Relaxed crystal structures

Sr3Cu2O6 (I4/mmm), relaxed in r2SCAN:
{"group": "I4/mmm", "cell": {"a": 3.844, "c": 19.873}, "sites": [["Sr", "2a", 0, 0, 0], ["Sr", "4e", 0, 0, 0.1791], ["Cu", "4e", 0, 0, 0.401], ["O", "4e", 0, 0, 0.3035], ["O", "8g", 0, 0.5, 0.0861]]}

Ba3U2N6 (I4/mmm), relaxed in r2SCAN:
{"group": "I4/mmm", "cell": {"a": 4.348, "c": 22.04}, "sites": [["Ba", "2a", 0, 0, 0], ["Ba", "4e", 0, 0, 0.1863], ["U", "4e", 0, 0, 0.4037], ["N", "4e", 0, 0, 0.3133], ["N", "8g", 0, 0.5, 0.0893]]}

Sr3Co2O4Cl2 (I4/mmm), relaxed in r2SCAN:
{"group": "I4/mmm", "cell": {"a": 3.995, "c": 22.336}, "sites": [["Sr", "2a", 0, 0, 0], ["Sr", "4e", 0, 0, 0.1507], ["Co", "4e", 0, 0, 0.428], ["O", "8g", 0, 0.5, 0.0767], ["Cl", "4e", 0, 0, 0.2978]]}

Cs3Cu2Br6 (I4/mmm), relaxed in r2SCAN:
{"group": "I4/mmm", "cell": {"a": 5.094, "c": 29.363}, "sites": [["Cs", "2a", 0, 0, 0], ["Cs", "4e", 0, 0, 0.181], ["Cu", "4e", 0, 0, 0.3927], ["Br", "4e", 0, 0, 0.3071], ["Br", "8g", 0, 0.5, 0.0888]]}

Tl3Cu2Br6 (I4/mmm), relaxed in r2SCAN:
{"group": "I4/mmm", "cell": {"a": 4.955, "c": 27.055}, "sites": [["Tl", "2a", 0, 0, 0], ["Tl", "4e", 0, 0, 0.1806], ["Cu", "4e", 0, 0, 0.395], ["Br", "4e", 0, 0, 0.3017], ["Br", "8g", 0, 0.5, 0.0853]]}

K3Cu2Br6 (I4/mmm), relaxed in r2SCAN:
{"group": "I4/mmm", "cell": {"a": 4.965, "c": 26.64}, "sites": [["K", "2a", 0, 0, 0], ["K", "4e", 0, 0, 0.1784], ["Cu", "4e", 0, 0, 0.3961], ["Br", "4e", 0, 0, 0.3022], ["Br", "8g", 0, 0.5, 0.0834]]}

Ce3Cr2N6 (I4/mmm), relaxed in r2SCAN:
{"group": "I4/mmm", "cell": {"a": 3.822, "c": 18.863}, "sites": [["Ce", "2a", 0, 0, 0], ["Ce", "4e", 0, 0, 0.1794], ["Cr", "4e", 0, 0, 0.4006], ["N", "4e", 0, 0, 0.2994], ["N", "8g", 0, 0.5, 0.0849]]}

Gd3V2N6 (I4/mmm), relaxed in r2SCAN:
{"group": "I4/mmm", "cell": {"a": 3.808, "c": 18.965}, "sites": [["Gd", "2a", 0, 0, 0], ["Gd", "4e", 0, 0, 0.1771], ["V", "4e", 0, 0, 0.3965], ["N", "4e", 0, 0, 0.3024], ["N", "8g", 0, 0.5, 0.0855]]}
